Relaxed structures from a DFT study of the reaction O-H* + AlEt3 → O-AlEt2* + C2H6 (first ligand exchange) on α-cristobalite SiO2(101) with 4.9 single silanols per nm²

They can include metastable forms and reference structures, such as a clean host or a free molecule. Learned potentials proposed many of the starting structures, and made any amorphous part.

A slab (AlC4H25O64Si32), relaxed in r2SCAN+rVV10 with the first 40 atoms held:
126
Lattice="12.8567 0 0 -2.0524 12.6918 0 0 0 25" pbc="T T F"
H 7.08 2.814 6
H 3.353 5.987 6
H -0.375 9.16 6
H 8.755 12.333 6
H 1.73 0.184 6.474
H 10.859 3.357 6.474
H 7.132 6.53 6.474
H 3.405 9.703 6.474
O 5.86 1.102 7.332
O 2.133 4.275 7.332
O 11.262 7.448 7.332
O 7.535 10.621 7.332
Si 6.589 2.542 7.355
Si 2.862 5.715 7.355
Si -0.866 8.888 7.355
Si 8.264 12.061 7.355
Si 2.254 0.294 7.843
O 9.266 0.518 7.774
Si 11.383 3.467 7.843
O 5.539 3.691 7.774
Si 7.656 6.64 7.843
O 1.812 6.864 7.774
Si 3.929 9.813 7.843
O 10.942 10.037 7.774
O 0 2.816 7.898
O 9.129 5.989 7.898
O 5.402 9.162 7.898
O 1.675 12.335 7.898
Si 5.232 0.017 8.345
O 2.383 1.84 8.29
Si 1.505 3.19 8.345
O 11.512 5.013 8.29
Si 10.634 6.363 8.345
O 7.785 8.186 8.29
Si 6.907 9.536 8.345
O 4.058 11.358 8.29
O 7.806 2.577 8.414
O 4.078 5.75 8.414
O 0.351 8.923 8.414
O 9.48 12.096 8.414
Si 9.105 1.718 8.855
O 10.406 2.674 8.866
Si 5.378 4.894 8.855
O 6.681 5.849 8.863
Si 1.65 8.065 8.852
O 2.953 9.02 8.863
Si 10.782 11.237 8.856
O -0.778 12.199 8.861
O 5.218 0.666 9.826
O 1.508 3.842 9.817
O 10.638 7.003 9.826
O 6.954 10.192 9.813
O 1.458 7.475 10.342
O 8.915 1.14 10.358
O 5.197 4.342 10.365
O 10.616 10.654 10.353
O 5.453 8.532 11.183
Si 6.253 9.937 11.232
Si 4.527 0.452 11.269
O 0.022 2.216 11.251
Si 0.816 3.628 11.253
O 9.181 5.366 11.273
Si 9.964 6.785 11.271
O 1.675 11.744 11.261
O 5.222 11.15 11.53
O 3.562 1.692 11.63
O -0.19 4.851 11.571
O 8.951 8.002 11.595
Si 9.379 1.357 11.897
Si 5.651 4.574 11.904
Si 1.919 7.732 11.875
Si 11.075 10.891 11.894
O 3.394 7.126 12.139
O 10.847 0.765 12.175
O 7.113 3.96 12.186
O 2.042 9.3 12.199
O -0.326 10.287 12.206
O -1.683 12.469 12.22
O 9.463 2.921 12.268
O 5.772 6.143 12.273
Si 4.937 7.519 12.349
O 5.729 0.456 12.372
Si 12.401 1.15 12.385
O 1.978 3.666 12.374
Si 8.667 4.319 12.408
O 11.124 6.824 12.399
O 7.382 9.973 12.387
Si 1.232 10.688 12.435
Si -0.406 5.961 12.735
Si 8.722 9.129 12.741
Si 4.988 12.273 12.657
O 8.32 0.54 12.834
Si 3.302 2.827 12.763
O 4.583 3.812 12.85
O 0.868 6.951 12.828
O 9.983 10.132 12.825
O 5.183 8.281 13.776
O 1.608 11.316 13.843
O -0.203 1.806 13.852
O 8.922 4.973 13.876
O -0.76 5.231 14.148
H 4.973 10.52 14.107
O 4.603 11.42 14.053
H 0.709 1.771 14.176
O 2.901 2.181 14.194
H 9.837 4.95 14.19
H 6.062 8.168 14.166
O 8.358 8.425 14.164
H -0.304 4.412 14.366
H 8.823 7.62 14.41
H 3.549 1.678 14.704
H 5.311 1.259 15.134
Al 2.865 11.421 15.062
H 2.995 8.92 15.362
C 5.033 0.512 15.895
C 3.119 9.754 16.066
H 5.315 9.681 16.189
H 4.054 0.815 16.295
H 7.056 0.294 16.701
H 2.28 9.646 16.766
C 4.436 9.576 16.835
C 6.062 0.6 17.036
H 4.517 8.592 17.304
H 6.155 1.611 17.442
H 4.548 10.322 17.624
H 3.735 12.634 17.863

A slab (AlC4H25O64Si32), relaxed in r2SCAN+rVV10 with the first 40 atoms held:
126
Lattice="12.8567 0 0 -2.0524 12.6918 0 0 0 25" pbc="T T F"
H 7.08 2.814 6
H 3.353 5.987 6
H -0.375 9.16 6
H 8.755 12.333 6
H 1.73 0.184 6.474
H 10.859 3.357 6.474
H 7.132 6.53 6.474
H 3.405 9.703 6.474
O 5.86 1.102 7.332
O 2.133 4.275 7.332
O 11.262 7.448 7.332
O 7.535 10.621 7.332
Si 6.589 2.542 7.355
Si 2.862 5.715 7.355
Si -0.866 8.888 7.355
Si 8.264 12.061 7.355
Si 2.254 0.295 7.843
O 9.267 0.518 7.774
Si 11.383 3.467 7.843
O 5.539 3.691 7.774
Si 7.656 6.64 7.843
O 1.812 6.864 7.774
Si 3.929 9.813 7.843
O 10.941 10.037 7.774
O 0 2.816 7.898
O 9.129 5.989 7.898
O 5.402 9.162 7.898
O 1.675 12.335 7.898
Si 5.232 0.017 8.345
O 2.383 1.84 8.29
Si 1.505 3.19 8.345
O 11.512 5.013 8.29
Si 10.634 6.363 8.345
O 7.785 8.186 8.29
Si 6.907 9.536 8.345
O 4.058 11.358 8.29
O 7.806 2.577 8.414
O 4.078 5.75 8.414
O 0.351 8.923 8.414
O 9.481 12.096 8.414
Si 9.108 1.721 8.849
Si 10.776 11.238 8.849
O 10.408 2.678 8.862
Si 5.377 4.89 8.854
O 6.679 5.847 8.864
Si 1.65 8.066 8.856
O 2.953 9.02 8.865
O -0.773 12.189 8.866
O 5.267 0.643 9.827
O 1.54 3.833 9.823
O 10.666 7.008 9.821
O 6.898 10.165 9.833
O 8.937 1.152 10.348
O 5.188 4.295 10.346
O 10.543 10.672 10.343
O 1.453 7.519 10.366
O 0.125 2.135 11.228
O 9.185 5.35 11.214
Si 4.621 0.404 11.279
Si 0.881 3.568 11.265
Si 9.987 6.756 11.257
O 5.479 8.53 11.318
Si 6.264 9.947 11.302
O 1.774 11.681 11.28
O 3.583 1.604 11.587
O -0.155 4.757 11.607
O 8.98 7.967 11.597
O 5.268 11.162 11.665
Si 9.426 1.381 11.875
Si 5.667 4.509 11.88
Si 1.926 7.689 11.908
Si 11.06 10.851 11.865
O -0.323 10.213 12.012
O 10.895 0.762 12.124
O 7.144 3.904 12.123
O 3.397 7.075 12.126
O 9.55 2.95 12.242
O 5.775 6.076 12.234
O -1.651 12.409 12.273
O 5.778 0.449 12.399
Si 12.444 1.109 12.37
O 2.039 3.591 12.396
Si 8.685 4.307 12.357
O 11.146 6.749 12.387
Si 4.942 7.449 12.407
O 2.024 9.245 12.353
O 7.457 9.965 12.394
Si 1.195 10.628 12.361
Si 3.359 2.718 12.741
Si -0.394 5.884 12.747
O 8.374 0.628 12.831
O 4.624 3.719 12.838
O 0.875 6.881 12.84
Si 8.758 9.081 12.754
O 10.041 10.065 12.844
Si 5.061 12.299 12.807
O -0.182 1.804 13.83
O 8.901 5.005 13.818
O 1.328 11.387 13.808
O 5.098 8.029 13.91
O 3.03 1.953 14.147
H 3.271 1.018 14.178
H 0.728 1.786 14.155
H 9.803 4.96 14.164
O -0.746 5.16 14.165
H 5.986 8.263 14.205
O 8.43 8.352 14.171
H -0.402 4.271 14.301
H 8.693 7.429 14.264
O 4.844 11.666 14.252
H 6.916 2.178 14.503
H 1.484 10.828 14.577
H 2.91 9.479 15.035
C 6.589 2.34 15.533
H 5.506 2.479 15.504
Al 4.321 12.131 15.815
H 7.026 3.288 15.856
C 2.947 9.504 16.128
H 3.828 8.913 16.381
H 8.09 1.137 16.525
C 6.995 1.174 16.456
H 2.077 8.965 16.513
H 2.082 11.443 16.639
C 3.055 10.929 16.692
H 6.644 1.364 17.475
H 3.259 10.894 17.768
